Relaxed point defects in Sr2AuO3 (C2/m)

Each is one defect in a periodic cell, named by the atoms that it adds and removes. Nearby atoms may have rearranged, and its site needn't be the most stable one. Unless it was free, the lattice is the bulk crystal's, which may come from another functional.

One Au vacancy (Au9O30Sr20, charge -1), loosely relaxed in r2SCAN+rVV10:
59
Lattice="2.9028 -3.4587 -8.3078 3.7483 -5.1881 8.3069 -6.6511 -8.6468 0.001" pbc="T T T"
Au 2.847 -3.465 -8.132
O 2.164 -3.446 -6.23
Sr -2.845 -10.435 -5.384
Sr 3.805 -5.119 -5.4
O -0.461 -6.957 -4.875
O -0.485 -10.338 -4.819
Au 1.461 -10.289 -4.154
Au 1.475 -7.042 -4.193
O 3.397 -6.959 -3.49
O -3.107 -12.099 -3.42
O -3.292 -8.61 -3.429
Sr -0.908 -5.132 -2.915
Sr -0.879 -12.111 -2.731
Sr -0.989 -8.625 -2.668
O 0.74 -3.475 -2.075
O 0.722 -10.321 -1.858
O 0.686 -6.884 -1.894
O 0.716 -13.871 -1.844
Sr -4.113 -10.457 -1.699
Sr 2.554 -5.123 -1.688
Sr -4.173 -6.955 -1.45
Sr 2.501 -8.616 -1.416
O -1.841 -3.49 -0.876
O -1.88 -13.836 -0.714
O -1.906 -10.335 -0.71
O -1.929 -6.949 -0.682
O 4.689 -8.594 -0.498
Au 0.054 -3.454 -0.175
Au 0.013 -13.856 0.019
Au 0 -10.376 0
Au -0.014 -6.897 -0.019
O 1.958 -3.509 0.505
O 1.927 -13.804 0.681
O 1.905 -10.417 0.711
O 1.879 -6.915 0.714
O -4.809 -8.623 0.869
Sr -2.502 -12.137 1.419
Sr -2.483 -5.152 1.453
Sr -2.553 -8.657 1.573
Sr 4.109 -10.296 1.706
Sr 4.099 -6.983 1.685
O -0.624 -3.411 1.705
O -0.718 -6.883 1.843
O -0.688 -13.868 1.895
O -0.723 -10.432 1.858
Sr 0.992 -5.151 2.625
Sr 0.986 -12.129 2.669
Sr 0.873 -8.643 2.734
O 3.104 -8.655 3.421
O -3.402 -10.412 3.481
O 3.251 -5.148 3.489
Au -1.478 -13.712 4.196
Au -1.462 -10.464 4.153
O 0.483 -10.417 4.818
O 0.498 -6.885 4.826
Sr 2.848 -6.992 5.396
Sr -3.897 -12.142 5.682
O -2.286 -13.883 6.603
Sr -0.351 -8.638 6.735

One Au vacancy (Au9O30Sr20, charge -3), loosely relaxed in r2SCAN+rVV10:
59
Lattice="2.9028 -3.4587 -8.3078 3.7483 -5.1881 8.3069 -6.6511 -8.6468 0.001" pbc="T T T"
Au 2.826 -3.459 -8.107
O 2.165 -3.497 -6.161
Sr 3.842 -5.145 -5.422
Sr -2.858 -10.452 -5.343
O -0.459 -6.951 -4.967
O -0.52 -10.289 -4.747
Au 1.483 -7.049 -4.252
Au 1.448 -10.283 -4.144
O 3.433 -6.942 -3.571
O -3.115 -12.086 -3.438
O -3.291 -8.618 -3.336
Sr -0.896 -5.115 -2.964
Sr -0.911 -12.073 -2.65
Sr -1 -8.569 -2.572
O 0.86 -10.253 -2.188
O 0.723 -6.795 -2.077
O 0.736 -3.424 -2.144
Sr 2.526 -5.091 -1.793
Sr -4.138 -10.429 -1.684
Sr 2.503 -12.055 -1.467
Sr -4.222 -6.935 -1.379
Sr 2.403 -8.525 -1.251
O -1.904 -13.76 -0.85
O -1.85 -3.499 -0.879
O -1.961 -10.35 -0.671
O 4.648 -8.602 -0.466
O -2.033 -7.042 -0.526
Au 0.073 -3.461 -0.201
Au 0.035 -13.757 -0.061
Au 0 -10.378 0.001
Au -0.036 -6.984 0.062
O 2.031 -13.703 0.526
O 1.997 -3.503 0.469
O 1.962 -10.4 0.674
O -4.803 -8.607 0.876
O 1.905 -6.99 0.852
Sr -2.409 -12.23 1.256
Sr -2.434 -5.174 1.386
Sr -2.506 -8.697 1.465
Sr 4.139 -10.329 1.69
O -0.588 -3.45 1.703
Sr 4.129 -7.015 1.793
O -0.726 -13.959 2.082
O -0.863 -10.502 2.187
O -0.852 -6.906 2.223
Sr 0.999 -12.187 2.576
Sr 0.909 -8.683 2.649
Sr 1.011 -5.189 2.619
O 3.113 -8.667 3.437
O -3.422 -10.378 3.567
O 3.216 -5.165 3.572
Au -1.451 -10.472 4.141
Au -1.485 -13.708 4.255
O 0.517 -10.467 4.739
O 0.519 -6.918 4.734
Sr 2.806 -6.966 5.421
Sr -3.917 -12.105 5.693
O -2.049 -10.39 6.08
O -2.319 -13.845 6.604

One O vacancy (Au10O29Sr20, charge -2), relaxed in r2SCAN+rVV10:
59
Lattice="2.9028 -3.4587 -8.3078 3.7483 -5.1881 8.3069 -6.6511 -8.6468 0.001" pbc="T T T"
O 2.449 -3.32 -6.386
Sr 3.91 -5.141 -5.495
Sr -2.85 -10.233 -5.426
O -0.487 -7.113 -5.041
O -0.55 -10.64 -4.864
Au 1.368 -7.001 -4.207
Au 1.358 -3.564 -4.213
O -3.29 -8.593 -3.563
O -3.334 -12.13 -3.45
O 3.296 -6.994 -3.372
Sr -0.967 -8.613 -2.861
Sr -1.022 -12.136 -2.716
Sr -1.023 -4.988 -2.586
O 0.676 -10.304 -1.955
O 0.527 -6.815 -1.934
O 0.685 -13.84 -1.848
O 0.806 -3.471 -1.772
Sr 2.504 -5.242 -1.71
Sr 2.361 -12.041 -1.474
Sr -4.125 -10.375 -1.544
Sr 2.356 -8.58 -1.51
O -1.808 -10.208 -1.061
O -1.942 -13.852 -0.725
O 4.499 -8.75 -0.662
O -2.124 -3.435 -0.709
O -1.988 -6.838 -0.634
Au -0.05 -10.303 -0.1
Au -0.027 -13.807 0.015
Au -0.029 -6.852 -0.016
Au -6.239 -8.396 0.142
Au 0.413 -3.626 0.177
O 1.925 -6.908 0.555
O 1.83 -10.383 0.715
O 1.866 -13.783 0.753
O -4.085 -10.345 0.914
Sr 4.28 -10.366 1.293
Sr 4.23 -7.001 1.312
Sr -2.411 -5.078 1.307
Sr -2.559 -8.618 1.381
Sr -2.673 -12.054 1.726
O -0.803 -10.345 1.761
O -0.759 -13.78 1.864
O -0.65 -6.905 1.885
O -0.421 -3.509 1.974
Sr 0.983 -12.047 2.59
Sr 0.994 -8.69 2.656
Sr 0.86 -5.301 3.056
O 3.278 -8.808 3.23
O 3.144 -5.152 3.577
O -3.469 -10.539 3.844
Au -1.551 -13.869 4.148
Au -1.493 -7.195 4.113
Au -1.456 -10.404 4.152
O 0.558 -10.415 4.639
O 0.46 -7.052 4.858
Sr -3.898 -12.174 5.741
Sr 2.654 -6.878 6.099
O -2.033 -13.74 6.521
Sr -0.331 -12.01 6.51

One O vacancy (Au10O29Sr20, charge +1, atomic moments summing to 0.9 μB), relaxed in r2SCAN+rVV10:
59
Lattice="2.9028 -3.4587 -8.3078 3.7483 -5.1881 8.3069 -6.6511 -8.6468 0.001" pbc="T T T"
Au 2.87 -3.45 -8.213
O 2.205 -3.467 -6.289
O 2.144 -6.936 -6.18
Sr 3.907 -5.211 -5.667
Sr -2.792 -10.371 -5.514
O -0.444 -6.913 -4.888
O -0.544 -10.398 -4.738
Au 1.485 -6.923 -4.24
Au 1.408 -10.362 -4.103
Au 1.343 -3.449 -3.884
O 3.402 -6.903 -3.562
O -3.291 -8.649 -3.442
O -3.387 -12.1 -3.249
Sr -1.035 -12.111 -2.679
Sr -1.018 -8.64 -2.666
Sr -1.053 -5.235 -2.707
O 0.838 -6.914 -2.345
O 0.738 -10.376 -2.079
O 0.666 -13.826 -1.923
Sr 2.503 -12.118 -1.53
Sr -4.143 -10.324 -1.458
Sr -4.188 -6.912 -1.518
Sr 2.465 -8.642 -1.405
Sr 2.526 -5.231 -1.446
O -1.815 -3.471 -0.906
O -1.892 -13.86 -0.676
O -1.895 -10.353 -0.725
O -1.921 -6.905 -0.721
O 4.709 -8.659 -0.577
Au 0.108 -3.477 -0.275
Au 0.041 -10.366 -0.055
Au 0.026 -13.848 -0.02
Au 0.012 -6.925 -0.028
O 1.999 -3.467 0.453
O 1.952 -13.825 0.619
O 1.98 -10.386 0.616
O -4.76 -8.654 0.736
O 1.937 -6.938 0.69
Sr -2.436 -5.213 1.376
Sr -2.445 -12.113 1.455
Sr 4.199 -10.383 1.468
Sr -2.475 -8.653 1.5
Sr 4.174 -6.912 1.568
O -0.634 -13.846 1.875
O -0.659 -10.38 1.898
O -0.816 -6.921 2.239
Sr 1.004 -5.216 2.611
Sr 1.011 -12.109 2.677
Sr 0.978 -8.645 2.717
O -3.407 -10.389 3.443
O 3.255 -5.173 3.463
O 3.205 -8.628 3.685
Au -1.468 -10.406 4.116
Au -1.473 -13.822 4.177
O 0.469 -10.407 4.791
O 0.448 -6.885 4.867
Sr -3.877 -12.096 5.523
Sr 2.688 -6.875 5.61
O -2.293 -13.828 6.521

One interstitial Sr atom (Au10O30Sr21, charge +2), loosely relaxed in r2SCAN+rVV10:
61
Lattice="2.9028 -3.4587 -8.3078 3.7483 -5.1881 8.3069 -6.6511 -8.6468 0.001" pbc="T T T"
O 2.226 -3.365 -6.334
Sr -2.549 -10.268 -5.846
Sr 3.938 -5.182 -5.532
O -0.423 -10.259 -4.908
O -0.425 -7.057 -4.863
Au -0.406 -5.009 -4.841
Au 1.472 -10.275 -4.159
Au 1.535 -7.095 -4.19
Sr 1.702 -2.822 -4.111
O -3.063 -12.526 -3.463
O 3.439 -7.059 -3.529
O -3.304 -8.843 -3.438
Sr -0.882 -12.062 -2.847
Sr -1.023 -8.628 -2.696
Sr -1.186 -5.188 -2.164
O 0.793 -3.346 -2.016
O 0.647 -13.77 -1.86
O 0.627 -10.285 -1.911
O 0.635 -6.875 -1.907
Sr 2.429 -12.039 -1.562
Sr 2.454 -8.585 -1.551
Sr 2.571 -5.175 -1.612
Sr -4.202 -6.849 -1.441
Sr -4.113 -10.232 -1.195
O -1.823 -3.332 -0.783
O 4.787 -8.503 -0.725
O -1.913 -13.8 -0.593
O -1.949 -6.888 -0.552
O -1.884 -10.245 -0.52
Au 0.124 -3.368 -0.1
Au 0.003 -13.777 0.018
Au 0.068 -10.32 -0.005
Au 0.022 -6.906 0.007
Au 0.023 -17.177 0.054
O 2.043 -10.389 0.455
O 1.927 -6.883 0.61
O 1.989 -3.39 0.617
O 1.948 -13.81 0.654
O -4.71 -8.582 0.723
Sr 4.364 -10.312 0.888
Sr 4.149 -6.808 1.344
Sr -2.422 -12.043 1.519
Sr -2.432 -5.139 1.506
Sr -2.4 -8.62 1.567
O -0.586 -3.388 1.743
O -0.637 -13.828 1.917
O -0.526 -10.353 1.9
O -0.618 -6.839 1.883
Sr 0.969 -12.102 2.726
Sr 1.054 -5.126 2.663
Sr 0.883 -8.529 2.807
O -3.281 -10.316 3.394
O 3.182 -8.19 3.435
O 3.279 -4.987 3.501
Au -1.458 -13.691 4.194
Au -1.393 -10.438 4.18
O 0.47 -6.929 4.887
O 0.482 -10.483 5.008
Sr -3.881 -12.013 5.564
Sr 2.708 -6.774 5.584
O -2.222 -13.767 6.503

One interstitial Sr atom (Au10O30Sr21, charge +1, atomic moments summing to 0.9 μB), relaxed in r2SCAN+rVV10:
61
Lattice="2.9028 -3.4587 -8.3078 3.7483 -5.1881 8.3069 -6.6511 -8.6468 0.001" pbc="T T T"
O 2.234 -3.334 -6.345
Sr -2.549 -10.251 -5.843
Sr 3.955 -5.191 -5.588
O -0.426 -10.306 -4.924
O -0.44 -7.117 -4.842
Au -0.392 -5.069 -4.846
Au 1.466 -10.304 -4.172
Au 1.535 -7.17 -4.178
Sr 1.716 -2.855 -4.11
O -3.047 -12.571 -3.472
O -3.282 -8.853 -3.468
O 3.444 -7.101 -3.526
Sr -0.882 -12.068 -2.873
Sr -1.038 -8.592 -2.671
Sr -1.193 -5.118 -2.142
O 0.815 -3.362 -2.043
O 0.625 -13.808 -1.871
O 0.588 -10.249 -1.918
O 0.641 -6.853 -1.899
Sr 2.353 -12.027 -1.587
Sr 2.457 -8.587 -1.568
Sr 2.562 -5.166 -1.587
Sr -4.198 -6.857 -1.442
Sr -4.135 -10.281 -1.119
O 4.79 -8.485 -0.739
O -1.911 -13.809 -0.593
O -1.944 -6.874 -0.56
O -1.892 -10.204 -0.503
Au 0.134 -3.364 -0.094
Au 0.023 -17.166 0.049
Au 0.002 -13.786 0.012
Au 0.061 -10.271 -0.003
Au 0.023 -6.875 0.008
O 2.03 -10.335 0.449
O 1.944 -13.819 0.641
O 1.93 -6.847 0.618
O -4.71 -8.56 0.724
Sr 4.366 -10.327 0.843
O 2.141 -3.332 0.767
Sr 4.152 -6.797 1.361
Sr -2.423 -5.097 1.46
Sr -2.349 -12.023 1.567
Sr -2.4 -8.598 1.573
O -0.637 -3.349 1.772
O -0.617 -13.821 1.915
O -0.497 -10.301 1.912
O -0.616 -6.802 1.887
Sr 1.08 -5.067 2.599
Sr 0.957 -12.092 2.773
Sr 0.912 -8.492 2.791
O -3.274 -10.31 3.426
O 3.206 -8.247 3.42
O 3.286 -5.042 3.522
Au -1.452 -13.745 4.203
Au -1.383 -10.46 4.187
O 0.458 -6.946 4.876
O 0.504 -10.554 4.971
Sr -3.887 -12.039 5.554
Sr 2.688 -6.817 5.617
O -2.213 -13.785 6.502
O 1.688 -8.497 7.433

One interstitial Au atom (Au11O30Sr20, charge +1), loosely relaxed in r2SCAN+rVV10:
61
Lattice="2.9028 -3.4587 -8.3078 3.7483 -5.1881 8.3069 -6.6511 -8.6468 0.001" pbc="T T T"
O 2.083 -6.96 -6.045
O 2.088 -3.51 -5.988
Sr -2.699 -10.419 -5.722
Sr 3.928 -5.204 -5.691
O -0.469 -10.367 -4.818
O -0.456 -6.897 -4.704
Au 1.444 -10.364 -4.126
Au 1.497 -6.916 -4.135
Au 1.474 -3.522 -4.07
O 3.474 -6.913 -3.667
O -3.259 -12.125 -3.463
O -3.259 -8.65 -3.453
Sr -1.014 -12.03 -2.669
Sr -1.01 -8.596 -2.616
Sr -1.019 -5.199 -2.586
O 0.775 -10.33 -2.244
O 0.888 -6.888 -2.226
O 0.823 -3.441 -2.19
Sr 2.481 -12.072 -1.478
Sr -4.164 -10.339 -1.438
Sr -4.26 -6.866 -1.358
Sr 2.372 -8.673 -1.313
Sr 2.395 -5.129 -1.338
O -1.86 -13.498 -0.687
O -1.917 -10.358 -0.664
O -1.926 -6.907 -0.682
O -1.919 -3.444 -0.674
O 4.746 -8.912 -0.597
Au 4.831 -6.878 -0.64
Au 0.113 -13.509 0.033
Au 0.024 -10.376 0.027
Au 0.007 -6.938 0.041
Au 0.014 -3.451 0.031
Au 0.086 -0.249 0.053
O 2.001 -13.771 0.724
O 1.959 -10.348 0.72
O -4.649 -8.666 0.683
O 1.956 -3.497 0.728
O 1.912 -6.959 0.836
Sr -2.393 -12.102 1.417
Sr -2.384 -8.683 1.406
Sr -2.4 -5.239 1.411
Sr 4.202 -10.45 1.486
Sr 3.987 -7.009 2.035
O -0.769 -13.918 2.284
O -0.696 -10.413 2.283
O -0.782 -6.958 2.304
Sr 0.976 -5.207 2.633
Sr 1.083 -12.145 2.699
Sr 1.012 -8.68 2.718
O -3.282 -10.367 3.317
O 3.306 -5.208 3.49
O 3.248 -8.691 3.673
Au -1.403 -10.346 4.141
Au -1.399 -13.844 4.182
O 0.468 -10.348 4.902
O 0.459 -6.929 4.876
Sr -3.751 -12.056 5.052
Sr 2.704 -6.931 5.739
O -2.112 -13.773 6.048
O -2.148 -10.344 6.008

One interstitial Au atom (Au11O30Sr20, charge +3), loosely relaxed in r2SCAN+rVV10:
61
Lattice="2.9028 -3.4587 -8.3078 3.7483 -5.1881 8.3069 -6.6511 -8.6468 0.001" pbc="T T T"
O 2.051 -3.529 -5.89
Sr -2.733 -10.419 -5.701
Sr 3.923 -5.213 -5.671
O -0.508 -10.374 -4.785
O -0.443 -6.929 -4.776
Au 1.505 -6.908 -4.172
Au 1.412 -10.364 -4.093
Au 1.429 -3.517 -3.994
O 3.474 -6.883 -3.653
O -3.271 -8.653 -3.469
O -3.311 -12.127 -3.385
Sr -1.009 -12.04 -2.72
Sr -0.993 -8.618 -2.709
Sr -1.037 -5.241 -2.648
O 0.751 -3.435 -2.03
O 0.632 -10.37 -1.815
O 0.704 -6.923 -1.829
Sr 2.515 -12.087 -1.497
Sr 2.468 -5.185 -1.485
Sr -4.143 -10.329 -1.43
Sr 2.412 -8.694 -1.434
Sr -4.226 -6.883 -1.372
O -1.822 -13.557 -0.753
O -1.901 -6.938 -0.669
O -1.873 -3.497 -0.734
O -1.914 -10.381 -0.591
Au 4.806 -6.937 -0.634
O 4.722 -8.968 -0.527
Au 0.034 -3.503 -0.063
Au 0.122 -13.6 -0.027
Au -0.005 -10.375 0.087
Au 0.001 -6.945 0.06
Au 0.051 -0.263 0.098
O 1.939 -3.507 0.624
O 1.989 -13.807 0.678
O 1.911 -10.363 0.739
O -4.703 -8.676 0.711
O 1.874 -6.957 0.847
Sr -2.443 -12.158 1.38
Sr 4.154 -10.467 1.545
Sr -2.465 -8.66 1.457
Sr -2.464 -5.227 1.53
O -0.638 -3.501 1.814
O -0.697 -6.96 1.944
Sr 3.951 -7.015 2.042
O -0.676 -10.434 2.086
O -0.8 -13.915 2.27
Sr 1.067 -12.174 2.699
Sr 0.938 -5.221 2.731
Sr 0.99 -8.656 2.773
O -3.276 -10.375 3.287
O 3.294 -5.211 3.507
O 3.229 -8.684 3.713
Au -1.382 -10.349 4.041
Au -1.41 -13.845 4.182
O 0.485 -10.369 4.778
O 0.435 -6.906 4.904
Sr -3.735 -12.034 5.057
Sr 2.69 -6.891 5.722
O -2.067 -10.317 5.915
O -2.107 -13.775 6.062

One interstitial Au atom (Au11O30Sr20, charge -1), loosely relaxed in r2SCAN+rVV10:
61
Lattice="2.9028 -3.4587 -8.3078 3.7483 -5.1881 8.3069 -6.6511 -8.6468 0.001" pbc="T T T"
Sr 0.387 -5.152 -6.491
O 2.107 -3.385 -6.475
Sr 3.893 -5.167 -5.725
Sr -2.798 -10.349 -5.603
O -0.464 -10.258 -4.879
O -0.49 -6.891 -4.79
Au 1.462 -10.188 -4.122
Au 1.49 -6.838 -4.138
Au 1.462 -3.455 -4.131
O -3.189 -12.064 -3.637
O -3.233 -8.647 -3.489
O 3.439 -6.809 -3.522
Sr -0.856 -12.186 -3.094
Sr -0.875 -8.553 -2.922
Sr -0.935 -5.185 -2.647
O 0.606 -13.825 -1.875
O 0.536 -10.462 -1.872
O 0.674 -6.92 -1.859
Sr -4.116 -10.38 -1.78
O 0.811 -3.496 -1.792
Sr 2.586 -8.583 -1.612
Sr 2.491 -12.118 -1.546
Sr -4.148 -6.867 -1.4
Sr 2.522 -5.218 -1.439
O 4.903 -8.443 -0.958
O -1.782 -3.636 -0.922
Au -1.143 -10.477 -0.746
O -1.912 -6.962 -0.576
O -1.959 -13.83 -0.543
O 2.914 -10.328 -0.1
Au 0.016 -17.177 0.015
Au -0.019 -13.758 0.013
Au 0.035 -6.962 0.031
Au 0.004 -3.539 0.027
O -2.898 -10.39 0.14
O 1.931 -13.748 0.603
O 1.965 -6.887 0.62
Au 1.159 -10.237 0.784
O -4.852 -8.433 0.972
O 1.771 -3.627 0.993
Sr -2.487 -5.199 1.437
Sr 4.145 -6.853 1.491
Sr -2.562 -12.137 1.645
Sr -2.475 -8.604 1.593
O -0.796 -3.469 1.845
O -0.646 -13.8 1.906
O -0.52 -10.244 1.909
O -0.602 -6.891 1.915
Sr 0.963 -5.146 2.772
Sr 0.899 -12.166 2.955
Sr 0.877 -8.528 3.133
O -3.37 -10.443 3.438
O 3.232 -5.258 3.568
O 3.208 -8.668 3.682
Au -1.467 -13.878 4.18
Au -1.437 -10.538 4.162
O 0.486 -10.464 4.919
O 0.492 -6.818 4.91
Sr -3.844 -12.122 5.563
Sr 2.78 -6.904 5.766
O -2.082 -13.791 6.508

One interstitial Au atom (Au11O30Sr20, charge -3), loosely relaxed in r2SCAN+rVV10:
61
Lattice="2.9028 -3.4587 -8.3078 3.7483 -5.1881 8.3069 -6.6511 -8.6468 0.001" pbc="T T T"
O 2.379 -3.45 -6.413
O 2.177 -6.856 -6.195
Sr -2.681 -10.461 -5.302
O -0.467 -6.793 -4.996
O -0.38 -9.878 -4.929
Au 1.486 -10.181 -4.164
Au 1.483 -6.889 -4.237
Au 1.54 -3.595 -4.194
O 3.412 -6.982 -3.454
O -3.244 -8.903 -3.439
O -3.309 -12.113 -3.253
Sr -0.846 -5.187 -2.962
Sr -1.017 -12.102 -2.578
Sr -1.041 -8.584 -2.637
Sr 5.501 -7.073 -2.359
O 0.718 -10.299 -2.317
O 0.759 -6.899 -2.283
O 0.654 -3.507 -2.044
O 0.615 -13.877 -1.943
Sr -4.207 -10.391 -1.599
Sr 2.451 -8.647 -1.491
Sr 2.402 -5.196 -1.455
Sr 2.476 -12.013 -1.39
Sr -4.216 -7.008 -1.33
O -1.901 -13.937 -0.651
O -1.945 -10.524 -0.7
O 4.679 -8.611 -0.548
O -1.978 -7.137 -0.448
O -2.015 -3.278 -0.401
Au 0.022 -0.095 -0.054
Au 0.042 -13.935 -0.031
Au -0.014 -10.441 -0.03
Au 0.011 -7.019 -0.049
Au -0.007 -3.432 0.011
O 2.042 -6.982 0.386
O -4.661 -8.822 0.492
O 1.951 -13.851 0.594
O 1.947 -10.361 0.618
O 2.011 -3.534 0.645
Sr -2.315 -12.2 1.141
Sr -2.381 -5.15 1.337
Sr 4.233 -10.329 1.439
Sr -2.413 -8.542 1.546
Sr 4.245 -6.949 1.546
O -0.547 -13.95 1.879
Sr 1.153 -12.141 2.324
O -0.649 -10.039 2.293
Sr 1.235 -8.382 2.308
O -0.669 -6.733 2.275
Sr 1.09 -1.734 2.462
Sr 1.061 -5.033 2.705
O 3.378 -8.832 3.314
O 3.069 -5.894 3.265
O -3.81 -9.171 3.41
Au -2.804 -10.978 3.708
Au -1.244 -12.956 4.161
Au -0.117 -10.191 4.232
O 0.44 -6.859 4.98
Sr 2.819 -7.014 5.319
O 0.704 -10.41 6.017
O -2.326 -13.988 6.28

One interstitial Au atom (Au11O30Sr20, charge -2, atomic moments summing to 0.9 μB), loosely relaxed in r2SCAN+rVV10:
61
Lattice="2.9028 -3.4587 -8.3078 3.7483 -5.1881 8.3069 -6.6511 -8.6468 0.001" pbc="T T T"
O 2.372 -3.446 -6.416
O 2.181 -6.851 -6.227
Sr -2.684 -10.452 -5.306
O -0.442 -6.795 -4.977
O -0.375 -9.877 -4.942
Au 1.489 -6.894 -4.253
Au 1.485 -10.192 -4.184
Au 1.512 -3.6 -4.156
O 3.392 -6.975 -3.471
O -3.256 -8.903 -3.435
O -3.331 -12.125 -3.249
Sr -0.864 -5.199 -2.935
Sr -1.018 -12.104 -2.579
Sr -1.046 -8.599 -2.642
Sr 5.496 -7.065 -2.36
O 0.728 -10.305 -2.34
O 0.792 -6.922 -2.326
O 0.612 -13.876 -1.942
O 0.637 -3.506 -1.942
Sr -4.192 -10.377 -1.596
Sr 2.462 -8.667 -1.491
Sr 2.473 -12.016 -1.401
Sr 2.429 -5.204 -1.45
Sr -4.215 -6.999 -1.341
O -1.936 -10.504 -0.706
O -1.897 -13.938 -0.644
O 4.699 -8.627 -0.549
O -1.953 -7.117 -0.48
O -1.972 -3.278 -0.433
Au 0.026 -6.993 -0.077
Au 0.043 -13.929 -0.03
Au -0.002 -10.426 -0.043
Au -0.002 -3.437 0.038
Au 0.016 -0.094 -0.034
O 2.044 -6.971 0.374
O -4.687 -8.822 0.503
O 1.952 -13.846 0.589
O 1.959 -10.355 0.608
O 1.993 -3.537 0.643
Sr -2.307 -12.183 1.135
Sr -2.39 -5.167 1.323
Sr 4.221 -10.322 1.441
Sr -2.416 -8.543 1.532
Sr 4.248 -6.935 1.553
O -0.544 -13.937 1.88
Sr 1.166 -12.141 2.325
O -0.66 -10.057 2.266
Sr 1.238 -8.383 2.309
O -0.665 -6.736 2.252
Sr 1.089 -1.717 2.504
Sr 1.071 -5.043 2.714
O 3.065 -5.916 3.284
O -3.796 -9.164 3.411
O 3.363 -8.85 3.362
Au -2.809 -10.983 3.708
Au -1.259 -12.963 4.161
Au -0.131 -10.194 4.209
O 0.433 -6.867 4.964
Sr 2.8 -7.014 5.341
O 0.687 -10.403 5.995
O -2.34 -13.977 6.339

One interstitial O atom (Au10O31Sr20, charge -4), relaxed in r2SCAN+rVV10:
61
Lattice="2.9028 -3.4587 -8.3078 3.7483 -5.1881 8.3069 -6.6511 -8.6468 0.001" pbc="T T T"
O -1.929 -9.399 -7.698
Sr 0.144 -8.592 -6.645
O 2.13 -3.44 -6.511
Sr 3.86 -5.157 -5.692
Sr -2.825 -10.458 -5.559
O -0.616 -10.28 -4.651
O -0.591 -6.974 -4.455
Au 1.379 -10.345 -4.149
Au 1.43 -6.94 -4.093
Au 1.449 -3.453 -4.122
O -3.222 -12.14 -3.567
O 3.42 -6.82 -3.606
O -3.314 -8.675 -3.494
Sr -1.024 -5.18 -2.675
Sr -1.027 -8.699 -2.55
Sr -1.054 -11.96 -2.45
O 0.62 -13.852 -1.879
O 0.719 -3.482 -1.852
O 0.822 -10.369 -1.792
O 0.72 -6.851 -1.84
Sr -4.173 -6.907 -1.61
Sr 2.504 -5.136 -1.562
Sr -4.353 -10.317 -1.507
Sr 2.475 -12.151 -1.365
Sr 2.497 -8.605 -1.429
O 4.83 -8.372 -1.028
O -1.821 -3.45 -0.991
O -2.246 -10.385 -0.763
O -1.94 -13.644 -0.665
O -1.926 -7.049 -0.746
Au 6.605 -8.588 -0.076
Au -0.029 -13.993 0.008
Au -0.031 -6.74 0.003
Au -0.045 -3.414 -0.019
Au 0.279 -10.369 0.135
O 1.801 -6.182 0.645
O -4.816 -8.837 0.701
O 1.82 -3.282 0.796
O 2.533 -8.804 0.929
O 2.49 -11.96 1.009
Sr -2.428 -8.73 1.224
Sr -2.455 -12.043 1.331
Sr 3.961 -6.97 1.47
Sr 3.976 -10.38 1.814
O -0.805 -3.447 1.828
O -0.699 -13.895 1.893
O -0.584 -10.372 1.939
O -0.77 -6.845 1.854
Sr 0.948 -8.56 2.748
Sr 0.883 -5.095 2.705
Sr 0.931 -12.143 2.825
O -3.391 -10.387 3.303
O 3.179 -5.229 3.472
O 3.179 -8.66 3.794
Au -1.512 -13.894 4.104
Au -1.519 -10.282 4.138
O 0.476 -6.85 4.714
O 0.414 -10.374 4.912
Sr -3.863 -12.05 5.411
Sr 2.698 -6.883 5.575
O -2.234 -13.724 6.371

One interstitial O atom (Au10O31Sr20, charge -3, atomic moments summing to 0.9 μB), loosely relaxed in r2SCAN+rVV10:
61
Lattice="2.9028 -3.4587 -8.3078 3.7483 -5.1881 8.3069 -6.6511 -8.6468 0.001" pbc="T T T"
Sr 0.399 -8.627 -6.645
O 2.19 -3.33 -6.387
Sr 3.888 -5.103 -5.693
Sr -2.77 -10.32 -5.52
O -0.509 -10.365 -4.703
O -0.5 -6.949 -4.739
Au 1.476 -10.322 -4.137
Au 1.474 -6.819 -4.143
Au 1.468 -3.392 -4.124
O 3.447 -6.772 -3.561
O -3.232 -12.048 -3.457
O -3.229 -8.65 -3.442
Sr -0.927 -5.246 -2.731
Sr -0.963 -12.036 -2.624
Sr -0.938 -8.689 -2.625
O 0.692 -13.801 -1.888
O 0.748 -6.955 -1.858
O 0.704 -3.536 -1.882
O 0.803 -10.385 -1.785
Sr 2.72 -8.66 -1.623
Sr 2.574 -5.217 -1.53
Sr -4.211 -10.349 -1.394
Sr -4.13 -6.863 -1.448
Sr 2.643 -12.108 -1.325
O 4.133 -10.366 -0.875
O -1.878 -10.328 -0.725
O 4.753 -7.652 -0.72
O -1.879 -7.272 -0.732
O -1.942 -13.38 -0.6
O -1.836 -4.373 -0.605
Au -0.042 -17 -0.025
Au 0.006 -13.715 0.035
Au 0.008 -6.977 0.007
Au -0.019 -3.641 0.012
Au 0.017 -10.359 0.087
O 1.957 -13.907 0.74
O -4.712 -8.679 0.679
O 1.908 -3.27 0.715
O 1.892 -6.771 0.789
O 1.802 -10.412 1.075
Sr -2.483 -12.041 1.502
Sr 4.172 -10.292 1.472
Sr -2.484 -8.607 1.481
Sr 4.174 -6.794 1.534
O -0.762 -10.316 1.944
O -0.723 -6.902 1.873
O -0.72 -3.433 1.907
O -0.658 -13.734 1.96
Sr 0.995 -8.584 2.738
Sr 1.003 -5.128 2.672
Sr 0.965 -12.033 2.827
O 3.284 -5.069 3.444
O -3.397 -10.263 3.474
O 3.258 -8.582 3.527
Au -1.429 -13.832 4.178
Au -1.449 -10.25 4.186
O 0.589 -6.751 4.534
O 0.517 -10.329 4.834
Sr -3.809 -12.013 5.473
Sr 2.765 -6.905 5.627
O -2.21 -13.75 6.369
